Relaxed structures: Sr2BiI

The outermost plane of Bi on both faces of a (11-20) film of Sr2BiI was replaced by P, As or Sb. The film has 16 atoms in its cell. They relaxed, at the in-plane lattice that an earlier step gave it.

A (11-20) film of Sr2BiI, about 10 Å thick (on the ordered crystal's own axes), relaxed in PBEsol (GPAW):
16
Lattice="8.2187 0 0 -2.8702 7.9076 0 0 0 20.2854" pbc="T T F"
Bi -1.435 3.954 6.246
I 4.109 0 6.709
Sr 1.112 2.03 6.775
Sr 4.236 5.877 6.775
Sr 5.691 2.102 8.749
Sr -0.343 5.806 8.749
Bi 0 0 8.977
I 2.674 3.954 9.024
I 4.109 0 11.261
Bi -1.435 3.954 11.308
Sr 1.092 1.852 11.537
Sr 4.256 6.056 11.537
Sr 5.671 1.924 13.51
Sr -0.323 5.984 13.51
I 2.674 3.954 13.576
Bi 0 0 14.039

A (11-20) film of Sr2BiI, about 10 Å thick (on the ordered crystal's own axes), with P for the outermost Bi, relaxed in PBEsol (GPAW):
16
Lattice="8.2187 0 0 -2.8702 7.9076 0 0 0 20.7792" pbc="T T F"
I 4.109 0 6.915
Sr 0.83 2.212 7.06
P -1.435 3.954 7.064
Sr 4.519 5.695 7.06
Sr 5.663 2.096 9.007
Sr -0.314 5.812 9.007
Bi 0 0 9.198
I 2.674 3.954 9.204
I 4.109 0 11.575
Bi -1.435 3.954 11.582
Sr 1.121 1.858 11.772
Sr 4.227 6.05 11.772
P 0 0 13.715
Sr 5.954 1.742 13.72
Sr -0.605 6.166 13.72
I 2.674 3.954 13.865

A (11-20) film of Sr2BiI, about 10 Å thick (on the ordered crystal's own axes), with As for the outermost Bi, relaxed in PBEsol (GPAW):
16
Lattice="8.2187 0 0 -2.8702 7.9076 0 0 0 20.7792" pbc="T T F"
I 4.109 0 6.921
As -1.435 3.954 6.929
Sr 0.901 2.165 7.053
Sr 4.448 5.743 7.053
Sr 5.668 2.093 9
Sr -0.319 5.815 9
Bi 0 0 9.212
I 2.674 3.954 9.224
I 4.109 0 11.555
Bi -1.435 3.954 11.568
Sr 1.116 1.861 11.779
Sr 4.232 6.046 11.779
Sr 5.883 1.789 13.727
Sr -0.534 6.119 13.727
As 0 0 13.85
I 2.674 3.954 13.858

A (11-20) film of Sr2BiI, about 10 Å thick (on the ordered crystal's own axes), with Sb for the outermost Bi, relaxed in PBEsol (GPAW):
16
Lattice="8.2187 0 0 -2.8702 7.9076 0 0 0 20.7792" pbc="T T F"
Sb -1.435 3.954 6.608
I 4.109 0 6.949
Sr 1.066 2.056 7.026
Sr 4.282 5.851 7.026
Sr 5.686 2.097 8.997
Sr -0.337 5.811 8.997
Bi 0 0 9.223
I 2.674 3.954 9.255
I 4.109 0 11.524
Bi -1.435 3.954 11.557
Sr 1.098 1.857 11.782
Sr 4.251 6.051 11.782
Sr 5.718 1.897 13.754
I 2.674 3.954 13.831
Sr -0.369 6.01 13.754
Sb 0 0 14.171
